Relaxed crystal structures

RhPt2Sn4 (R-3m), relaxed in r2SCAN:
{"group": "R-3m", "cell": {"a": 4.234, "c": 28.293}, "sites": [["Rh", "3a", 0, 0, 0], ["Pt", "6c", 0, 0, 0.0972], ["Sn", "6c", 0, 0, 0.1995], ["Sn", "6c", 0, 0, 0.3771]]}

RhPt4Cu2 (R-3m), relaxed in r2SCAN:
{"group": "R-3m", "cell": {"a": 2.725, "c": 46.152}, "sites": [["Rh", "3a", 0, 0, 0], ["Pt", "6c", 0, 0, 0.2842], ["Cu", "6c", 0, 0, 0.4283], ["Pt", "6c", 0, 0, 0.1405]]}

Zn2RhO4 (Imma), relaxed in r2SCAN:
{"group": "Imma", "cell": {"a": 5.877, "b": 6.056, "c": 8.573}, "sites": [["Rh", "4a", 0, 0, 0], ["Zn", "4d", 0.25, 0.25, 0.75], ["Zn", "4e", 0, 0.25, 0.3596], ["O", "8h", 0, 0.9837, 0.2305], ["O", "8i", 0.2281, 0.25, 1.001]]}

RhIr2S4 (C2/m), relaxed in r2SCAN:
{"group": "C2/m", "cell": {"a": 10.484, "b": 10.81, "c": 6.277, "beta": 108.27}, "sites": [["Ir", "8j", 0.3636, 0.1465, 0.9523], ["Ir", "4i", 0.3488, 0, 0.5561], ["Rh", "4h", 0, 0.1602, 0.5], ["Rh", "2a", 0, 0, 0], ["S", "4i", 0.415, 0, 0.2321], ["S", "8j", 0.1271, 0.1589, 0.8866], ["S", "8j", 0.3519, 0.209, 0.6039], ["S", "4i", 0.1179, 0, 0.3897]]}

RhIr2Pt4 (R-3m), relaxed in r2SCAN:
{"group": "R-3m", "cell": {"a": 2.745, "c": 47.478}, "sites": [["Rh", "3a", 0, 0, 0], ["Ir", "6c", 0, 0, 0.288], ["Pt", "6c", 0, 0, 0.4263], ["Pt", "6c", 0, 0, 0.142]]}
